Relaxed structures from a DFT study of Cl on C's site next to interstitial H in SiC (P63mc); 4H polytype

They can include metastable forms, forms that only their symmetry keeps from distorting, and reference structures, such as a clean host or a free molecule. Many lattices were held, and may come from another functional. Learned potentials proposed many of the starting structures, and made any amorphous part.

A supercell with the defect (47 C, 1 Cl, 1 H and 48 Si atoms, charge +1, net moment 1 μB), relaxed in r2SCAN:
97
Lattice="9.2337 5.3311 0 -9.2337 5.3311 0 0 5.3311 10.0772" pbc="T T T"
Si 4.618 2.666 0.001
Si -6.148 5.326 0.002
Si 1.538 7.994 0.001
C 6.175 5.279 1.849
Cl -1.54 2.66 1.86
C 1.563 2.658 1.884
C -6.156 5.331 1.893
C 0.043 5.346 1.857
C 3.036 5.306 1.862
C -3.128 5.357 1.86
C -4.617 8.002 1.887
C -1.538 8.019 1.875
C 1.532 7.992 1.886
C 4.573 8.036 1.851
C 0.017 10.635 1.884
Si -4.622 4.446 2.52
Si 1.534 4.44 2.519
Si 4.594 4.443 2.527
Si -6.114 7.098 2.522
Si -3.07 7.132 2.529
Si -0.013 7.124 2.528
Si 3.06 7.085 2.527
Si 1.568 9.738 2.522
Si -1.539 9.769 2.519
Si 0.266 1.618 2.616
Si -1.541 5.02 2.704
Si 5.681 6.834 2.698
H 4.503 6.148 3.252
C 1.534 4.438 4.412
C -6.156 7.101 4.415
C -3.088 7.11 4.426
C 0.004 7.114 4.425
C 3.052 7.118 4.433
C -4.621 9.744 4.435
C -1.539 9.773 4.416
C 1.539 9.771 4.415
C 4.618 9.772 4.415
C 0.018 12.43 4.423
C -1.536 4.465 4.452
C 6.163 7.112 4.459
Si 3.073 5.329 5.047
Si -1.542 7.992 5.033
Si 1.534 8.001 5.05
Si 7.698 8.004 5.028
Si 0 10.643 5.048
Si 3.077 10.66 5.04
Si -3.099 5.342 5.063
Si 0.02 5.344 5.062
Si -7.675 8.007 5.052
Si -4.625 7.985 5.052
Si 4.596 8.007 5.067
Si -3.08 10.643 5.064
C 0.012 5.327 6.932
C -4.63 7.988 6.935
C -1.541 7.995 6.936
C 1.542 7.997 6.932
C 4.61 7.998 6.938
C -6.16 10.661 6.93
C -3.082 10.664 6.935
C -0.001 10.668 6.922
C 3.075 10.66 6.926
C 6.143 10.657 6.934
C -1.535 13.328 6.915
C 1.539 13.328 6.926
Si -1.54 6.19 7.517
Si -3.106 8.893 7.523
Si 0.022 8.898 7.52
Si 1.544 6.222 7.561
Si -6.163 8.888 7.561
Si 3.077 8.888 7.562
Si 6.152 8.878 7.555
Si 4.606 11.548 7.566
Si -4.626 11.554 7.56
Si -1.541 11.555 7.555
Si 1.542 11.555 7.553
Si 0.003 14.212 7.555
C -1.535 6.194 9.42
C -6.161 8.887 9.448
C -3.095 8.894 9.426
C 0.019 8.895 9.424
C 6.154 8.881 9.441
C -4.62 11.552 9.448
C -1.54 11.556 9.449
C 1.535 11.554 9.439
C 0.002 14.216 9.446
C 1.543 6.218 9.454
C 3.076 8.882 9.45
C 4.61 11.547 9.458
Si -1.537 7.993 9.696
Si 1.553 7.986 10.064
Si 6.146 10.649 10.062
Si -9.216 10.651 10.062
Si -3.081 10.676 10.064
Si 0.002 10.676 10.063
Si 3.061 10.654 10.073
Si -1.539 13.339 10.073
Si 4.601 13.323 10.063

A supercell with the defect (47 C, 1 Cl, 1 H and 48 Si atoms, charge +1, net moment 1 μB), relaxed in HSE06:
97
Lattice="9.2337 5.3311 0 -9.2337 5.3311 0 0 5.3311 10.0772" pbc="T T T"
Si 4.617 2.666 -0.001
Si -6.148 5.327 0.002
Si 1.538 7.995 -0.001
Cl -1.538 2.657 1.859
C 1.563 2.658 1.884
C -6.156 5.332 1.893
C 0.042 5.349 1.858
C 3.038 5.308 1.864
C 6.173 5.278 1.851
C -3.128 5.359 1.862
C -4.618 8.001 1.885
C -1.538 8.017 1.877
C 1.532 7.994 1.885
C 4.572 8.035 1.853
C 0.017 10.634 1.884
Si -4.622 4.446 2.521
Si 1.534 4.441 2.519
Si 4.594 4.44 2.525
Si -6.114 7.098 2.522
Si -3.073 7.135 2.527
Si -0.01 7.127 2.526
Si 3.057 7.087 2.525
Si 1.568 9.739 2.521
Si -1.539 9.768 2.519
Si 0.267 1.617 2.616
Si -1.541 5.019 2.706
Si 5.677 6.831 2.702
H 4.502 6.148 3.273
C 1.534 4.437 4.412
C -6.156 7.101 4.414
C -3.088 7.109 4.424
C 0.004 7.113 4.423
C 3.051 7.118 4.431
C -4.621 9.743 4.433
C -1.539 9.772 4.416
C 1.539 9.772 4.415
C 4.618 9.772 4.415
C 0.019 12.43 4.423
C -1.535 4.464 4.454
C 6.165 7.112 4.46
Si 3.073 5.329 5.044
Si -1.542 7.991 5.032
Si 1.534 8.001 5.049
Si 7.7 8.003 5.029
Si 0 10.643 5.047
Si 3.077 10.659 5.039
Si -3.099 5.342 5.062
Si 0.02 5.344 5.061
Si -7.675 8.006 5.052
Si -4.625 7.984 5.051
Si 4.596 8.006 5.066
Si -3.081 10.644 5.062
C 0.012 5.327 6.932
C -4.63 7.988 6.934
C -1.541 7.995 6.938
C 1.543 7.997 6.931
C 4.61 7.998 6.938
C -6.159 10.661 6.929
C -3.082 10.664 6.935
C -0.001 10.668 6.922
C 3.075 10.66 6.926
C 6.142 10.657 6.934
C -1.534 13.328 6.916
C 1.54 13.328 6.926
Si -1.54 6.19 7.517
Si -3.106 8.893 7.523
Si 0.022 8.898 7.52
Si 1.544 6.222 7.561
Si -6.162 8.889 7.561
Si 3.077 8.888 7.562
Si 6.152 8.877 7.554
Si 4.606 11.548 7.566
Si -4.626 11.554 7.559
Si -1.541 11.555 7.555
Si 1.542 11.555 7.553
Si 0.003 14.212 7.555
C -1.535 6.193 9.42
C -6.16 8.888 9.448
C -3.095 8.894 9.426
C 0.02 8.896 9.424
C 3.076 8.883 9.45
C 6.155 8.881 9.441
C -4.62 11.552 9.448
C -1.54 11.556 9.449
C 1.535 11.555 9.44
C 0.002 14.216 9.446
C 1.543 6.218 9.454
C 4.61 11.547 9.457
Si -1.537 7.992 9.694
Si 1.554 7.987 10.063
Si 6.146 10.649 10.062
Si -9.216 10.651 10.061
Si -3.081 10.676 10.064
Si 0.002 10.677 10.063
Si 3.062 10.654 10.072
Si -1.539 13.338 10.073
Si 4.601 13.323 10.064

A supercell with the defect (47 C, 1 Cl, 1 H and 48 Si atoms, charge +1, net moment 1 μB), relaxed in PBEsol:
97
Lattice="9.2337 5.3311 0 -9.2337 5.3311 0 0 5.3311 10.0772" pbc="T T T"
Si -6.149 5.329 0.002
Cl -1.543 2.657 1.864
C 1.565 2.667 1.879
C -6.156 5.333 1.89
C 3.04 5.312 1.864
C 6.174 5.278 1.851
C -3.12 5.363 1.87
C 0.033 5.352 1.867
C -4.622 8.004 1.883
C -1.54 8.005 1.885
C 1.533 7.993 1.884
C 4.572 8.038 1.853
C 0.012 10.625 1.879
Si -4.626 4.449 2.521
Si 1.536 4.441 2.519
Si 4.594 4.445 2.525
Si -6.122 7.097 2.522
Si -3.086 7.141 2.526
Si 0 7.133 2.525
Si 3.06 7.087 2.526
Si 1.566 9.745 2.521
Si -1.539 9.766 2.519
Si 0.308 1.592 2.636
Si -1.541 4.914 2.669
Si 5.686 6.837 2.7
H 4.496 6.146 3.292
C 1.536 4.437 4.411
C -1.534 4.465 4.445
C -6.155 7.101 4.414
C -3.085 7.107 4.42
C 0.001 7.111 4.42
C 3.052 7.118 4.431
C -4.619 9.744 4.433
C -1.538 9.773 4.416
C 1.538 9.77 4.414
C 4.617 9.772 4.413
C 0.02 12.431 4.434
C 6.168 7.116 4.462
Si 3.074 5.329 5.045
Si -1.543 7.992 5.033
Si 1.532 8 5.049
Si 7.703 8.004 5.033
Si 3.075 10.66 5.039
Si -3.1 5.342 5.058
Si 0.023 5.343 5.056
Si -7.672 8.006 5.056
Si -4.624 7.983 5.051
Si 4.597 8.007 5.066
Si -3.079 10.645 5.061
Si 0.001 10.642 5.051
C 0.012 5.327 6.929
C -4.63 7.988 6.934
C -1.543 7.996 6.938
C 1.541 7.997 6.932
C 4.61 7.999 6.938
C -6.159 10.662 6.93
C -3.082 10.667 6.934
C -0.002 10.669 6.926
C 3.075 10.661 6.926
C 6.142 10.657 6.931
C -1.535 13.331 6.917
C 1.54 13.33 6.929
Si -1.54 6.191 7.516
Si -3.108 8.896 7.522
Si 0.02 8.899 7.523
Si 1.543 6.223 7.562
Si -6.162 8.89 7.562
Si 3.076 8.89 7.562
Si 6.152 8.879 7.555
Si 4.606 11.549 7.566
Si -4.627 11.556 7.559
Si -1.542 11.557 7.556
Si 1.541 11.556 7.555
Si 0.003 14.213 7.556
C -1.536 6.193 9.421
C -6.161 8.89 9.448
C -3.102 8.901 9.426
C 0.021 8.9 9.426
C 3.076 8.886 9.448
C 6.154 8.883 9.442
C -4.621 11.556 9.449
C 1.535 11.557 9.442
C 0.001 14.215 9.446
C 1.54 6.22 9.455
C 4.61 11.549 9.458
C -1.541 11.559 9.451
Si -1.54 7.997 9.681
Si 1.552 7.992 10.064
Si 4.615 8.001 10.074
Si -9.22 10.649 10.063
Si -3.082 10.679 10.063
Si 0.002 10.678 10.064
Si 3.062 10.656 10.073
Si 6.147 10.65 10.062
Si -1.539 13.34 10.075
Si 1.538 13.328 10.075
Si 4.6 13.326 10.063

A supercell with the defect (47 C, 1 Cl, 1 H and 48 Si atoms, charge +1, net moment 1 μB), relaxed in RPBE:
97
Lattice="9.2337 5.3311 0 -9.2337 5.3311 0 0 5.3311 10.0772" pbc="T T T"
Si -6.149 5.328 0.002
Si 1.538 7.995 -0.001
C 6.176 5.278 1.85
Cl -1.545 2.662 1.866
C 1.564 2.663 1.881
C -6.157 5.333 1.892
C 0.04 5.348 1.86
C 3.039 5.309 1.863
C -3.127 5.36 1.864
C -4.62 8.004 1.884
C -1.539 8.011 1.88
C 1.533 7.993 1.885
C 4.573 8.038 1.852
C 0.013 10.629 1.881
Si -4.625 4.448 2.52
Si 1.535 4.441 2.519
Si 4.595 4.445 2.526
Si -6.118 7.098 2.523
Si -3.079 7.136 2.527
Si -0.006 7.127 2.526
Si 3.06 7.087 2.526
Si 1.566 9.742 2.522
Si -1.539 9.766 2.519
Si 0.286 1.605 2.626
Si -1.541 4.975 2.691
Si 5.686 6.836 2.7
H 4.5 6.147 3.277
C 1.535 4.437 4.411
C -6.156 7.101 4.414
C -3.086 7.108 4.422
C 0.002 7.112 4.422
C 3.051 7.119 4.432
C -4.62 9.743 4.434
C -1.539 9.772 4.416
C 1.538 9.771 4.415
C 4.618 9.772 4.414
C 0.019 12.431 4.43
C -1.535 4.463 4.451
C 6.168 7.115 4.462
Si 3.074 5.33 5.045
Si -1.543 7.992 5.033
Si 1.532 8.001 5.05
Si 7.702 8.003 5.033
Si 0 10.643 5.049
Si 3.076 10.66 5.039
Si -3.099 5.341 5.06
Si 0.021 5.344 5.059
Si -7.674 8.007 5.053
Si -4.624 7.983 5.052
Si 4.597 8.006 5.065
Si -3.08 10.645 5.061
C 0.013 5.327 6.932
C -4.63 7.987 6.935
C -1.542 7.995 6.939
C 1.542 7.996 6.932
C 4.61 7.998 6.938
C -6.159 10.661 6.929
C -3.082 10.666 6.935
C -0.001 10.669 6.924
C 3.075 10.66 6.926
C 6.142 10.656 6.933
C -1.534 13.329 6.917
C 1.54 13.329 6.927
Si -1.54 6.19 7.517
Si -3.108 8.895 7.523
Si 0.021 8.898 7.522
Si 1.544 6.222 7.562
Si -6.163 8.889 7.561
Si 3.076 8.889 7.562
Si 6.152 8.877 7.555
Si 4.606 11.548 7.567
Si -4.627 11.555 7.559
Si -1.542 11.556 7.556
Si 1.542 11.556 7.554
Si 0.003 14.212 7.556
C -1.536 6.19 9.421
C -6.161 8.889 9.448
C -3.1 8.898 9.427
C 0.022 8.898 9.425
C 3.076 8.884 9.449
C 6.154 8.881 9.441
C -4.621 11.554 9.448
C -1.54 11.557 9.45
C 1.536 11.556 9.44
C 0.002 14.214 9.446
C 1.542 6.219 9.455
C 4.61 11.548 9.458
Si -1.539 7.994 9.683
Si 1.553 7.989 10.063
Si 4.616 7.999 10.076
Si -9.218 10.649 10.062
Si 6.147 10.648 10.061
Si -3.082 10.678 10.062
Si 0.003 10.677 10.063
Si 3.062 10.655 10.072
Si -1.539 13.339 10.074
Si 4.6 13.324 10.062
